Relaxed structures from a DFT study of interstitial H in AlN (P63mc)

They can include metastable forms and reference structures, such as a clean host or a free molecule. Learned potentials proposed many of the starting structures, and made any amorphous part.

A periodic cell (Al80HN80, charge +1), relaxed in HSE06:
161
Lattice="-12.419 0 0 6.2095 -5.3776 9.9362 -1.5524 13.4439 0" pbc="T T T"
Al -7.762 4.484 0.008
Al -4.657 4.482 0.008
Al -1.552 4.482 0
Al -9.314 7.169 0.006
Al -6.21 7.172 0.012
Al -3.107 7.169 0.007
Al -7.761 9.859 0.004
Al -4.66 9.86 0.005
H -12.427 12.564 1.12
N -7.772 -0.9 1.889
N -4.657 -0.894 1.893
N -1.543 -0.9 1.89
N -9.324 1.787 1.891
N -6.215 1.786 1.895
N -3.099 1.787 1.895
N 0.008 1.788 1.892
N -10.87 4.48 1.894
N -7.764 4.484 1.909
N -4.656 4.482 1.91
N -1.55 4.48 1.895
N -9.313 7.168 1.907
N -6.21 7.171 1.917
N -3.107 7.168 1.909
N 0.001 7.179 1.893
N -10.868 9.871 1.888
N -7.76 9.86 1.907
N -4.66 9.86 1.908
N -1.551 9.871 1.889
N -10.868 -0.894 2.126
Al -7.767 0.895 2.484
Al -4.656 0.898 2.481
Al -1.548 0.895 2.485
Al -10.868 0.954 2.548
Al -9.319 3.587 2.478
Al -6.21 3.578 2.477
Al -3.099 3.581 2.478
Al -0.002 3.588 2.482
Al -10.872 6.272 2.477
Al -7.76 6.275 2.496
Al -4.66 6.274 2.496
Al -1.547 6.272 2.476
Al -9.317 8.963 2.474
Al -6.21 8.962 2.496
Al -3.103 8.963 2.475
Al 0 8.968 2.483
Al -10.821 11.626 2.542
Al -1.6 11.626 2.545
Al -7.759 11.658 2.477
Al -4.661 11.659 2.477
N -9.309 -1.794 4.417
N -6.212 -1.78 4.372
N -3.102 -1.78 4.373
N -0.008 -1.795 4.418
N -7.768 0.897 4.382
N -4.656 0.898 4.379
N -1.547 0.896 4.382
N 1.55 0.906 4.421
N -9.322 3.579 4.374
N -6.211 3.576 4.372
N -3.097 3.58 4.373
N -0.001 3.582 4.381
N -7.757 6.278 4.417
N -4.663 6.277 4.418
N -1.547 6.27 4.371
N 1.546 6.269 4.372
N -9.324 8.969 4.37
N -6.21 8.959 4.418
N -3.096 8.969 4.371
N -0.001 8.966 4.381
Al -7.766 4.459 4.943
Al -4.653 4.457 4.942
Al -9.335 7.178 4.943
Al -3.085 7.178 4.942
Al -7.781 9.875 4.943
Al -4.639 9.876 4.944
Al -7.759 -0.888 4.984
Al -4.657 -0.892 4.964
Al -1.557 -0.888 4.986
Al 1.551 -0.894 4.995
Al -9.312 1.795 4.987
Al -6.21 1.785 4.965
Al -3.102 1.789 4.965
Al -0.007 1.799 4.99
Al -1.551 4.48 4.964
Al 1.549 4.479 4.965
Al -6.21 7.171 4.992
Al -0.001 7.17 4.961
Al -1.549 9.856 4.984
Al 1.547 9.856 4.983
N -6.237 -3.56 6.836
N -3.078 -3.559 6.837
N -7.771 4.445 6.837
N -4.649 4.444 6.836
N -9.347 7.182 6.836
N -3.073 7.182 6.835
N 0.004 -3.584 6.876
N 3.1 -3.583 6.874
N -7.766 -0.888 6.875
N -4.656 -0.899 6.864
N -1.548 -0.888 6.878
N 1.55 -0.895 6.884
N -6.21 1.784 6.864
N -3.1 1.783 6.865
N -0.002 1.796 6.881
N 3.102 1.788 6.879
N -1.553 4.481 6.866
N 1.552 4.482 6.867
N 0 7.174 6.861
N -6.209 7.17 7.009
Al -6.21 3.571 7.441
Al -7.868 6.212 7.361
Al -4.551 6.211 7.36
Al -3.096 8.968 7.447
Al 3.095 8.969 7.447
Al -6.21 9.088 7.362
Al -6.218 -1.773 7.453
Al -3.096 -1.773 7.457
Al 0 -1.79 7.464
Al 3.102 -1.79 7.461
Al -7.764 0.899 7.462
Al -4.656 0.895 7.452
Al -1.55 0.899 7.466
Al 1.548 0.896 7.466
Al -3.092 3.565 7.452
Al -0.001 3.586 7.46
Al 3.092 3.57 7.458
Al -1.536 6.272 7.45
Al 1.535 6.273 7.45
Al 0 8.963 7.458
Al -6.209 7.17 9.091
N -1.56 -4.485 9.343
N 4.663 -4.484 9.342
N -4.658 -4.45 9.275
N -6.209 -1.795 9.348
N -6.21 3.592 9.338
N -7.789 6.259 9.274
N -4.63 6.258 9.273
N -1.555 6.275 9.349
N 1.554 6.275 9.349
N 1.552 -4.482 9.352
N -3.105 -1.794 9.353
N -0.002 -1.792 9.362
N 3.104 -1.793 9.357
N -4.657 0.898 9.35
N -1.552 0.899 9.363
N 1.55 0.898 9.363
N 4.657 0.9 9.357
N -3.106 3.586 9.352
N 0 3.587 9.358
N 3.105 3.588 9.357
Al -6.21 -3.587 9.931
Al -3.105 -3.588 9.931
Al -0.002 -3.587 9.935
Al 3.106 -3.586 9.935
Al -4.659 -0.895 9.934
Al -6.209 1.796 9.933
Al -4.661 4.483 9.927
Al 4.661 4.484 9.929
Al -3.108 7.172 9.929
Al 0 7.172 9.935
Al 3.107 7.173 9.929

A periodic cell (Al80HN80, charge -1), relaxed in HSE06:
161
Lattice="-12.419 0 0 6.2095 -5.3776 9.9362 -1.5524 13.4439 0" pbc="T T T"
Al -6.205 1.788 0.007
Al -3.111 1.788 0.008
Al -7.761 4.48 0.004
Al -4.657 4.479 0
Al -1.556 4.483 0.007
Al -12.422 7.176 0.009
Al -9.311 7.178 0.008
Al -3.107 7.174 0.004
Al -10.864 9.859 0.004
Al -1.557 9.86 0.004
Al -12.42 12.544 0.001
N -10.867 -0.898 1.897
N -7.777 -0.891 1.872
N -4.657 -0.901 1.873
N -1.536 -0.89 1.872
N -9.315 1.794 1.897
N -6.203 1.784 1.905
N -3.111 1.785 1.906
N 0 1.797 1.898
N -10.866 4.489 1.901
N -7.758 4.476 1.901
N -4.656 4.475 1.897
N -1.559 4.485 1.906
N -6.208 7.149 1.869
N -9.307 7.178 1.906
N -3.11 7.176 1.902
N -0.004 7.174 1.906
N -10.862 9.857 1.904
N -7.758 9.859 1.873
N -4.66 9.859 1.873
N -1.559 9.858 1.903
Al -10.868 0.896 2.479
Al -7.764 0.893 2.482
Al -4.658 0.871 2.512
Al -1.551 0.894 2.481
Al -9.315 3.585 2.48
Al -6.207 3.576 2.489
Al -3.108 3.577 2.49
Al 0 3.59 2.481
Al -10.863 6.284 2.486
Al -7.758 6.271 2.485
Al -4.66 6.27 2.483
Al -1.559 6.281 2.49
Al -6.209 8.945 2.456
Al -9.295 8.976 2.511
Al -3.125 8.974 2.509
Al -0.001 8.969 2.492
Al -10.866 11.653 2.485
Al -7.774 11.658 2.458
Al -4.644 11.658 2.457
Al -1.554 11.653 2.485
N -6.286 -1.749 4.311
N -3.029 -1.748 4.31
N -6.21 8.872 4.309
N -9.327 -1.787 4.381
N 0.012 -1.788 4.38
N -4.658 0.847 4.404
N -7.774 0.908 4.38
N -1.541 0.909 4.38
N 1.551 0.9 4.38
N -9.319 3.587 4.379
N -6.207 3.568 4.385
N -3.106 3.57 4.385
N 0.001 3.596 4.38
N -7.766 6.254 4.381
N -4.652 6.252 4.38
N -1.56 6.282 4.386
N 1.557 6.288 4.384
N -9.276 8.988 4.403
N -3.144 8.986 4.402
N -0.001 8.971 4.387
Al -4.657 -1.038 5.006
Al -7.777 -0.888 4.958
Al -1.538 -0.888 4.956
Al 1.551 -0.895 4.968
Al -9.318 1.796 4.965
Al -6.199 1.764 4.971
Al -3.116 1.765 4.968
Al 0.001 1.801 4.964
Al -7.761 4.47 4.965
Al -4.656 4.468 4.968
Al -1.559 4.483 4.963
Al 1.554 4.493 4.962
Al -6.209 7.149 4.955
Al -9.298 7.193 4.966
Al -3.122 7.191 4.967
Al -0.002 7.179 4.965
Al -7.641 9.929 5.004
Al -4.779 9.929 5.003
Al -1.575 9.862 4.967
Al 1.573 9.863 4.967
H -4.657 -2.689 5.586
N -6.241 -3.602 6.926
N -3.074 -3.603 6.926
N 0.005 -3.585 6.866
N 3.099 -3.584 6.867
N -7.762 -0.896 6.867
N -4.658 -0.859 6.93
N -1.553 -0.898 6.864
N 1.552 -0.897 6.868
N -6.214 1.798 6.873
N -3.102 1.798 6.868
N 0.001 1.791 6.863
N 3.104 1.792 6.864
N -7.762 4.48 6.863
N -4.659 4.479 6.866
N -1.551 4.48 6.86
N 1.552 4.479 6.859
N -9.317 7.165 6.866
N -6.21 7.17 6.861
N -3.103 7.164 6.867
N 0 7.17 6.862
Al -1.557 0.893 7.447
Al 1.554 0.895 7.448
Al -3.104 3.586 7.447
Al 0 3.583 7.443
Al 3.105 3.584 7.447
Al -7.761 6.275 7.445
Al -4.66 6.275 7.447
Al -1.553 6.272 7.442
Al 1.552 6.272 7.443
Al 0 8.966 7.446
Al -6.204 -1.795 7.466
Al -3.111 -1.796 7.465
Al -0.003 -1.795 7.451
Al 3.107 -1.794 7.452
Al -7.761 0.895 7.454
Al -4.657 0.914 7.467
Al -6.212 3.587 7.454
Al -6.21 8.969 7.463
Al -3.091 8.956 7.459
Al 3.09 8.957 7.459
N 1.552 -4.481 9.343
N -1.557 0.894 9.345
N 1.557 0.893 9.344
N -3.106 3.587 9.343
N 0 3.581 9.337
N 3.106 3.584 9.342
N -7.76 6.27 9.343
N -4.661 6.27 9.344
N -1.553 6.273 9.337
N 1.553 6.272 9.337
N -4.659 -4.486 9.364
N -1.542 -4.484 9.359
N 4.645 -4.483 9.359
N -6.214 -1.787 9.369
N -3.103 -1.789 9.367
N 0 -1.795 9.352
N 3.104 -1.795 9.354
N -4.657 0.914 9.37
N 4.655 0.899 9.356
N -6.212 3.589 9.355
Al -6.215 -3.586 9.932
Al -3.101 -3.588 9.931
Al -4.657 -0.888 9.935
Al 0 1.785 9.921
Al -1.552 4.481 9.925
Al 1.552 4.48 9.925
Al -3.108 7.169 9.925
Al 0 7.17 9.924
Al 3.107 7.17 9.925

A periodic cell (Al80HN80, charge +1), relaxed in DD-r2SCAN (23.6% exact exchange):
161
Lattice="-12.3744 0 0 6.1872 -5.3583 9.9012 -1.5468 13.3956 0" pbc="T T T"
Al -7.735 4.467 0.006
Al -4.641 4.466 0.006
Al -9.281 7.143 0.004
Al -6.188 7.146 0.01
Al -3.096 7.143 0.005
Al -7.734 9.824 0.002
Al -4.643 9.825 0.003
H -12.383 12.525 1.115
N -7.744 -0.897 1.881
N -4.641 -0.891 1.884
N -1.538 -0.897 1.881
N -9.291 1.781 1.883
N -6.193 1.779 1.886
N -3.089 1.781 1.886
N 0.008 1.781 1.884
N -10.831 4.464 1.885
N -7.736 4.468 1.9
N -4.64 4.466 1.901
N -1.544 4.464 1.886
N -9.28 7.142 1.898
N -6.188 7.145 1.908
N -3.097 7.142 1.9
N 0 7.153 1.884
N -10.83 9.835 1.879
N -7.732 9.824 1.898
N -4.644 9.825 1.899
N -1.546 9.835 1.881
N -10.829 -0.89 2.115
Al -7.739 0.892 2.474
Al -4.64 0.895 2.47
Al -1.543 0.892 2.475
Al -10.829 0.95 2.537
Al -9.285 3.574 2.467
Al -6.188 3.565 2.466
Al -3.088 3.568 2.467
Al -0.003 3.575 2.472
Al -10.833 6.249 2.466
Al -1.542 6.249 2.465
Al -7.733 6.253 2.485
Al -4.643 6.251 2.485
Al -9.284 8.93 2.464
Al -6.188 8.929 2.485
Al -3.092 8.93 2.465
Al -0.001 8.935 2.472
Al -10.782 11.584 2.53
Al -7.731 11.616 2.466
Al -4.644 11.616 2.467
Al -1.595 11.584 2.532
N -9.276 -1.788 4.398
N -6.19 -1.774 4.355
N -3.091 -1.775 4.356
N -0.008 -1.789 4.399
N -7.741 0.893 4.364
N -4.64 0.894 4.362
N -1.542 0.892 4.365
N 1.544 0.903 4.403
N -9.289 3.566 4.356
N -6.189 3.563 4.355
N -3.086 3.567 4.356
N -0.001 3.569 4.363
N -1.542 6.247 4.354
N 1.54 6.247 4.355
N -7.729 6.255 4.4
N -4.647 6.254 4.4
N -9.291 8.936 4.353
N -6.188 8.927 4.4
N -3.085 8.936 4.353
N -0.001 8.934 4.363
Al -4.64 -0.889 4.945
Al -6.188 1.779 4.945
Al -3.091 1.782 4.946
Al -7.738 4.443 4.925
Al -4.637 4.441 4.924
Al -1.545 4.463 4.945
Al 1.543 4.463 4.946
Al -0.001 7.144 4.942
Al -9.302 7.152 4.924
Al -3.074 7.152 4.923
Al -7.753 9.839 4.924
Al -4.623 9.84 4.925
Al -7.731 -0.885 4.964
Al -1.551 -0.885 4.966
Al 1.545 -0.89 4.975
Al -9.279 1.789 4.967
Al -0.008 1.792 4.97
Al -6.188 7.145 4.973
Al -1.543 9.82 4.964
Al 1.541 9.821 4.963
N 0.003 -3.571 6.849
N 3.089 -3.57 6.848
N -6.214 -3.548 6.81
N -3.068 -3.547 6.812
N -7.739 -0.886 6.849
N -4.64 -0.896 6.838
N -6.188 1.778 6.837
N -3.09 1.777 6.839
N -7.743 4.43 6.812
N -4.632 4.429 6.811
N -1.547 4.465 6.84
N 1.546 4.465 6.841
N -0.001 7.148 6.834
N -9.313 7.156 6.81
N -3.063 7.155 6.81
N -1.543 -0.885 6.851
N 1.545 -0.892 6.857
N -0.003 1.79 6.855
N 3.091 1.781 6.852
N -6.187 7.144 6.983
Al -7.84 6.19 7.335
Al -4.535 6.189 7.334
Al -6.188 9.054 7.336
Al -6.196 -1.767 7.425
Al -3.085 -1.767 7.428
Al 0 -1.784 7.436
Al 3.091 -1.783 7.433
Al -7.736 0.895 7.434
Al -4.639 0.891 7.424
Al -1.544 0.896 7.438
Al 1.542 0.893 7.437
Al -6.188 3.558 7.413
Al -3.082 3.552 7.424
Al -0.001 3.573 7.432
Al 3.08 3.556 7.43
Al -1.531 6.25 7.422
Al 1.529 6.25 7.422
Al -3.085 8.936 7.419
Al -0.001 8.931 7.43
Al 3.084 8.937 7.419
Al -6.187 7.143 9.058
N -4.641 -4.435 9.241
N -7.761 6.237 9.24
N -4.614 6.236 9.239
N -1.554 -4.469 9.308
N 1.546 -4.466 9.317
N 4.646 -4.468 9.307
N -6.187 -1.789 9.313
N -3.094 -1.788 9.318
N -0.002 -1.786 9.326
N 3.093 -1.786 9.322
N -4.64 0.894 9.315
N -1.547 0.895 9.328
N 1.544 0.895 9.328
N 4.64 0.896 9.322
N -6.188 3.579 9.303
N -3.095 3.573 9.317
N -0.001 3.574 9.323
N 3.094 3.575 9.322
N -1.55 6.252 9.314
N 1.548 6.253 9.314
Al -6.188 -3.575 9.895
Al -3.095 -3.575 9.895
Al -0.002 -3.575 9.898
Al 3.094 -3.574 9.898
Al -4.643 -0.892 9.898
Al 4.64 -0.893 9.899
Al -6.187 1.789 9.896
Al -4.645 4.467 9.89
Al 4.644 4.467 9.892
Al -3.097 7.146 9.892
Al -0.001 7.146 9.898
Al 3.096 7.147 9.893

A periodic cell (Al80HN80, charge -1), relaxed in DD-r2SCAN (23.6% exact exchange):
161
Lattice="-12.3744 0 0 6.1872 -5.3583 9.9012 -1.5468 13.3956 0" pbc="T T T"
Al -6.182 1.781 0.009
Al -3.1 1.781 0.009
Al -10.828 4.474 0.001
Al -7.732 4.464 0.006
Al -4.641 4.463 0.002
Al -1.551 4.467 0.009
Al -12.377 7.15 0.01
Al -3.096 7.148 0.006
Al -9.277 7.152 0.01
Al -10.825 9.823 0.006
Al -1.551 9.824 0.006
Al -12.375 12.499 0.003
N -10.828 -0.895 1.892
N -7.749 -0.887 1.867
N -4.64 -0.898 1.867
N -1.531 -0.887 1.866
N -9.282 1.787 1.892
N -6.181 1.778 1.9
N -3.1 1.779 1.901
N 0 1.79 1.893
N -10.827 4.473 1.897
N -7.73 4.46 1.896
N -4.64 4.459 1.892
N -1.553 4.469 1.901
N -6.186 7.123 1.864
N -0.004 7.148 1.9
N -9.274 7.152 1.901
N -3.099 7.151 1.897
N -10.823 9.822 1.898
N -7.731 9.824 1.868
N -4.643 9.823 1.867
N -1.553 9.822 1.898
Al -6.187 8.913 2.449
Al -4.628 11.616 2.45
Al -10.829 0.893 2.472
Al -7.736 0.89 2.475
Al -4.641 0.867 2.504
Al -1.546 0.89 2.474
Al -9.282 3.572 2.474
Al -6.185 3.562 2.482
Al -3.097 3.564 2.483
Al 0 3.577 2.474
Al -7.73 6.249 2.478
Al -4.643 6.247 2.476
Al -10.824 6.261 2.48
Al -1.554 6.258 2.483
Al -9.261 8.944 2.503
Al -3.114 8.942 2.502
Al -0.001 8.937 2.485
Al -10.827 11.611 2.478
Al -7.747 11.616 2.451
Al -1.548 11.611 2.478
N -6.264 -1.742 4.296
N -3.018 -1.741 4.295
N -6.187 8.839 4.294
N -9.294 -1.78 4.367
N 0.012 -1.781 4.366
N -4.641 0.843 4.39
N -7.746 0.904 4.366
N -1.535 0.905 4.366
N 1.545 0.897 4.366
N -9.286 3.574 4.366
N -6.185 3.555 4.371
N -3.095 3.557 4.371
N 0.001 3.583 4.366
N -7.738 6.231 4.367
N -4.636 6.229 4.366
N -1.555 6.26 4.372
N 1.552 6.265 4.37
N -0.001 8.939 4.373
N -9.243 8.956 4.388
N -3.133 8.954 4.387
Al -7.749 -0.885 4.942
Al -1.533 -0.885 4.941
Al -9.284 1.79 4.949
Al 0.001 1.794 4.948
Al -7.733 4.454 4.949
Al -1.554 4.467 4.947
Al 1.549 4.477 4.946
Al -6.187 7.124 4.939
Al -0.002 7.153 4.949
Al -4.641 -1.037 4.989
Al 1.546 -0.892 4.952
Al -6.177 1.757 4.955
Al -3.105 1.758 4.952
Al -4.639 4.451 4.953
Al -9.264 7.168 4.95
Al -3.111 7.166 4.951
Al -1.569 9.827 4.951
Al 1.567 9.828 4.951
Al -7.611 9.894 4.988
Al -4.764 9.894 4.987
H -4.641 -2.68 5.554
N 0.005 -3.572 6.844
N 3.088 -3.571 6.844
N -7.735 -0.892 6.845
N -1.547 -0.895 6.842
N 1.547 -0.893 6.846
N -3.091 1.791 6.846
N 0.001 1.784 6.841
N 3.093 1.786 6.841
N -7.734 4.463 6.841
N -4.642 4.462 6.844
N -1.546 4.464 6.837
N 1.547 4.463 6.837
N -9.283 7.139 6.844
N -6.187 7.144 6.839
N -3.093 7.138 6.845
N 0 7.145 6.84
N -6.217 -3.589 6.904
N -3.065 -3.589 6.903
N -4.641 -0.858 6.907
N -6.191 1.791 6.851
Al -6.183 -1.788 7.444
Al -3.1 -1.789 7.442
Al -0.003 -1.788 7.426
Al 3.096 -1.788 7.428
Al -7.733 0.891 7.429
Al -4.641 0.909 7.441
Al -1.551 0.889 7.423
Al 1.548 0.891 7.424
Al -6.19 3.574 7.429
Al -3.093 3.572 7.423
Al 0 3.571 7.418
Al 3.094 3.572 7.423
Al -1.547 6.25 7.418
Al -7.733 6.253 7.421
Al -4.643 6.252 7.422
Al 1.547 6.25 7.418
Al -6.188 8.936 7.44
Al -3.081 8.925 7.434
Al 0 8.934 7.421
Al 3.08 8.925 7.434
N -4.642 -4.47 9.334
N -1.537 -4.467 9.327
N 1.546 -4.464 9.311
N 4.628 -4.467 9.327
N -6.192 -1.78 9.338
N -3.092 -1.783 9.336
N 0 -1.788 9.321
N 3.093 -1.788 9.323
N -4.641 0.91 9.338
N -1.551 0.891 9.314
N 1.551 0.89 9.313
N 4.638 0.896 9.324
N -6.19 3.576 9.323
N -3.094 3.574 9.312
N 0 3.568 9.305
N 3.094 3.571 9.311
N -7.732 6.248 9.312
N -4.644 6.248 9.313
N 1.547 6.25 9.306
N -1.548 6.25 9.306
Al -6.193 -3.574 9.899
Al -3.09 -3.575 9.899
Al 0 1.779 9.888
Al -1.546 4.465 9.892
Al 1.546 4.464 9.891
Al -3.097 7.143 9.891
Al 0 7.144 9.891
Al 3.096 7.144 9.891

A periodic cell (Al80HN80, charge +1), relaxed in r2SCAN:
161
Lattice="-12.4284 0 0 6.2142 -5.3816 9.9578 -1.5535 13.4541 0" pbc="T T T"
Al -7.769 4.487 0.007
Al -4.661 4.485 0.007
Al -9.322 7.174 0.005
Al -6.215 7.177 0.01
Al -3.109 7.174 0.006
Al -7.767 9.867 0.002
Al -4.663 9.868 0.004
H -12.434 12.572 1.12
N -7.778 -0.901 1.891
N -4.661 -0.894 1.894
N -1.545 -0.901 1.891
N -9.331 1.789 1.893
N -6.22 1.787 1.896
N -3.102 1.789 1.896
N 0.008 1.789 1.893
N -10.878 4.484 1.895
N -7.77 4.487 1.91
N -4.66 4.486 1.911
N -1.551 4.483 1.896
N -9.32 7.174 1.908
N -6.215 7.176 1.917
N -3.11 7.173 1.909
N 0 7.184 1.894
N -10.877 9.877 1.889
N -7.766 9.867 1.907
N -4.664 9.867 1.908
N -1.552 9.877 1.891
N -10.876 -0.895 2.128
Al -7.773 0.896 2.489
Al -4.66 0.899 2.485
Al -1.55 0.896 2.49
Al -9.326 3.59 2.482
Al -6.215 3.581 2.481
Al -3.102 3.584 2.482
Al -0.003 3.591 2.487
Al -10.881 6.277 2.481
Al -7.766 6.28 2.5
Al -4.664 6.278 2.5
Al -1.549 6.277 2.481
Al -9.324 8.969 2.479
Al -6.215 8.968 2.5
Al -3.106 8.969 2.48
Al -0.001 8.974 2.487
Al -10.828 11.634 2.546
Al -1.602 11.634 2.547
Al -7.765 11.667 2.481
Al -4.665 11.667 2.482
Al -10.877 0.955 2.551
N -9.316 -1.796 4.422
N -6.217 -1.782 4.379
N -3.105 -1.782 4.38
N -0.008 -1.796 4.423
N -7.774 0.897 4.388
N -4.66 0.898 4.386
N -1.549 0.896 4.389
N 1.551 0.907 4.426
N -9.329 3.582 4.38
N -6.216 3.579 4.379
N -3.1 3.582 4.38
N -0.001 3.585 4.387
N -7.763 6.282 4.423
N -4.667 6.282 4.423
N -1.548 6.275 4.378
N 1.547 6.274 4.379
N -9.331 8.975 4.377
N -6.215 8.966 4.423
N -3.099 8.975 4.378
N -0.001 8.973 4.387
Al -7.765 -0.889 4.993
Al -4.661 -0.893 4.974
Al -1.558 -0.889 4.995
Al 1.552 -0.894 5.004
Al -9.319 1.797 4.996
Al -6.215 1.787 4.975
Al -3.105 1.79 4.975
Al -0.007 1.8 4.999
Al -7.772 4.462 4.954
Al -4.657 4.461 4.953
Al -1.552 4.483 4.974
Al 1.55 4.482 4.975
Al -9.342 7.183 4.953
Al -6.215 7.176 5.002
Al -3.088 7.183 4.953
Al -0.001 7.175 4.971
Al -7.787 9.882 4.954
Al -4.643 9.882 4.955
Al -1.55 9.863 4.994
Al 1.548 9.863 4.993
N -6.241 -3.563 6.848
N -3.081 -3.563 6.85
N -7.777 4.449 6.85
N -4.653 4.448 6.849
N -9.353 7.187 6.848
N -3.076 7.187 6.848
N 0.003 -3.586 6.887
N 3.102 -3.586 6.886
N -7.773 -0.889 6.887
N -4.66 -0.899 6.876
N -1.549 -0.889 6.889
N 1.551 -0.896 6.895
N -6.215 1.786 6.876
N -3.103 1.784 6.877
N -0.002 1.797 6.893
N 3.104 1.789 6.89
N -1.554 4.485 6.877
N 1.553 4.485 6.878
N -0.001 7.179 6.873
N -6.215 7.176 7.022
Al -7.873 6.217 7.378
Al -4.556 6.216 7.378
Al -6.215 9.093 7.379
Al -6.223 -1.775 7.468
Al -3.098 -1.774 7.471
Al 0 -1.792 7.479
Al 3.104 -1.791 7.476
Al -7.77 0.9 7.477
Al -4.659 0.896 7.467
Al -1.551 0.9 7.481
Al 1.549 0.897 7.48
Al -6.215 3.574 7.457
Al -3.095 3.568 7.467
Al -0.001 3.589 7.475
Al 3.094 3.572 7.473
Al -1.538 6.277 7.465
Al 1.536 6.278 7.466
Al -3.099 8.975 7.462
Al -0.001 8.97 7.473
Al 3.097 8.976 7.462
Al -6.214 7.175 9.117
N -4.662 -4.452 9.293
N -7.796 6.263 9.293
N -4.633 6.263 9.292
N -1.561 -4.488 9.36
N 1.553 -4.485 9.369
N 4.666 -4.487 9.36
N -6.215 -1.797 9.365
N -3.107 -1.795 9.37
N -0.002 -1.794 9.378
N 3.106 -1.794 9.374
N -4.661 0.899 9.368
N -1.554 0.899 9.379
N 1.551 0.899 9.38
N 4.66 0.9 9.374
N -6.215 3.595 9.356
N -3.109 3.588 9.369
N -0.001 3.589 9.375
N 3.107 3.59 9.374
N -1.556 6.28 9.366
N 1.555 6.28 9.366
Al -4.665 4.486 9.948
Al 4.664 4.486 9.95
Al -6.216 -3.589 9.952
Al -3.108 -3.59 9.952
Al -0.002 -3.59 9.955
Al 3.107 -3.589 9.955
Al -4.663 -0.896 9.955
Al 4.661 -0.897 9.957
Al -6.214 1.797 9.953
Al -3.11 7.178 9.95
Al -0.001 7.177 9.955
Al 3.109 7.178 9.95

A periodic cell (Al80HN80, charge -1), relaxed in r2SCAN:
161
Lattice="-12.4284 0 0 6.2142 -5.3816 9.9578 -1.5535 13.4541 0" pbc="T T T"
Al -12.434 1.792 -0.001
Al -6.21 1.789 0.01
Al -3.113 1.789 0.01
Al -10.875 4.493 0.002
Al -7.766 4.484 0.007
Al -4.661 4.482 0.003
Al -1.558 4.487 0.01
Al -12.431 7.181 0.011
Al -9.318 7.183 0.011
Al -3.11 7.179 0.007
Al -10.872 9.866 0.007
Al -1.558 9.867 0.007
Al -12.429 12.554 0.004
N -10.875 -0.899 1.902
N -7.783 -0.891 1.877
N -4.66 -0.902 1.878
N -1.537 -0.891 1.876
N -9.322 1.795 1.902
N -6.208 1.786 1.91
N -3.113 1.787 1.91
N 0 1.798 1.903
N -10.874 4.493 1.907
N -7.764 4.48 1.906
N -4.66 4.478 1.902
N -1.56 4.488 1.911
N -9.315 7.183 1.911
N -6.213 7.154 1.873
N -3.112 7.182 1.907
N -0.004 7.179 1.91
N -10.87 9.864 1.908
N -7.764 9.867 1.878
N -4.663 9.866 1.877
N -1.56 9.865 1.907
Al -10.876 0.897 2.488
Al -7.769 0.894 2.49
Al -4.661 0.871 2.519
Al -1.552 0.894 2.49
Al -9.322 3.588 2.489
Al -6.212 3.578 2.497
Al -3.11 3.579 2.498
Al 0 3.592 2.489
Al -10.871 6.289 2.495
Al -7.764 6.276 2.493
Al -4.663 6.274 2.491
Al -1.56 6.285 2.498
Al -9.302 8.983 2.518
Al -6.214 8.952 2.464
Al -3.127 8.981 2.517
Al -0.001 8.976 2.5
Al -10.874 11.662 2.493
Al -7.781 11.667 2.466
Al -4.648 11.667 2.465
Al -1.555 11.662 2.493
N -6.292 -1.749 4.319
N -3.03 -1.749 4.318
N -6.214 8.877 4.318
N -9.335 -1.788 4.391
N 0.012 -1.789 4.39
N -4.661 0.847 4.414
N -7.78 0.908 4.391
N -1.542 0.909 4.39
N 1.552 0.901 4.391
N -9.326 3.589 4.39
N -6.212 3.571 4.395
N -3.108 3.573 4.396
N 0.001 3.598 4.39
N -7.772 6.259 4.391
N -4.656 6.256 4.39
N -1.561 6.287 4.396
N 1.558 6.293 4.394
N -9.283 8.995 4.413
N -3.147 8.993 4.412
N -0.001 8.978 4.397
Al -4.661 -1.042 5.019
Al -7.783 -0.888 4.971
Al -1.539 -0.888 4.969
Al 1.552 -0.896 4.982
Al -9.325 1.798 4.978
Al -6.203 1.765 4.984
Al -3.118 1.766 4.981
Al 0.001 1.802 4.977
Al -7.767 4.473 4.979
Al -4.659 4.471 4.982
Al -1.56 4.486 4.976
Al 1.556 4.496 4.975
Al -9.305 7.199 4.979
Al -6.214 7.155 4.968
Al -3.125 7.197 4.98
Al -0.002 7.184 4.978
Al -7.644 9.938 5.017
Al -4.785 9.938 5.016
Al -1.576 9.87 4.98
Al 1.574 9.87 4.98
H -4.661 -2.692 5.583
N -6.244 -3.604 6.942
N -3.078 -3.605 6.941
N 0.005 -3.587 6.882
N 3.102 -3.587 6.882
N -7.768 -0.896 6.883
N -4.661 -0.861 6.945
N -1.554 -0.899 6.88
N 1.553 -0.897 6.884
N -6.218 1.799 6.889
N -3.105 1.798 6.884
N 0.001 1.792 6.879
N 3.107 1.794 6.88
N -7.768 4.483 6.879
N -4.662 4.482 6.882
N -1.553 4.483 6.875
N 1.554 4.483 6.875
N -9.323 7.17 6.882
N -6.214 7.175 6.877
N -3.106 7.17 6.883
N 0 7.176 6.878
Al -6.21 -1.796 7.487
Al -3.113 -1.797 7.486
Al -0.003 -1.796 7.47
Al 3.109 -1.796 7.471
Al -7.767 0.895 7.472
Al -4.661 0.913 7.485
Al -1.558 0.893 7.466
Al 1.555 0.895 7.467
Al -6.217 3.589 7.473
Al -3.107 3.588 7.466
Al 0 3.586 7.461
Al 3.108 3.587 7.466
Al -7.766 6.28 7.464
Al -4.663 6.279 7.465
Al -1.554 6.277 7.461
Al 1.553 6.277 7.461
Al -6.215 8.975 7.484
Al -3.095 8.964 7.477
Al 0 8.973 7.464
Al 3.094 8.964 7.478
N -4.662 -4.49 9.386
N -1.544 -4.487 9.379
N 1.553 -4.484 9.364
N 4.648 -4.486 9.379
N -6.219 -1.788 9.391
N -3.105 -1.79 9.389
N 0 -1.796 9.373
N 3.107 -1.796 9.375
N -4.661 0.914 9.39
N -1.558 0.895 9.366
N 1.558 0.894 9.365
N 4.658 0.9 9.376
N -6.217 3.592 9.376
N -3.108 3.59 9.364
N 0 3.583 9.357
N 3.108 3.587 9.363
N -7.766 6.275 9.364
N -4.664 6.275 9.365
N -1.554 6.277 9.358
N 1.554 6.277 9.358
Al 0 1.787 9.945
Al -1.553 4.484 9.949
Al 1.553 4.483 9.949
Al -3.11 7.175 9.949
Al 0 7.175 9.948
Al 3.109 7.175 9.949
Al -3.104 -3.591 9.957
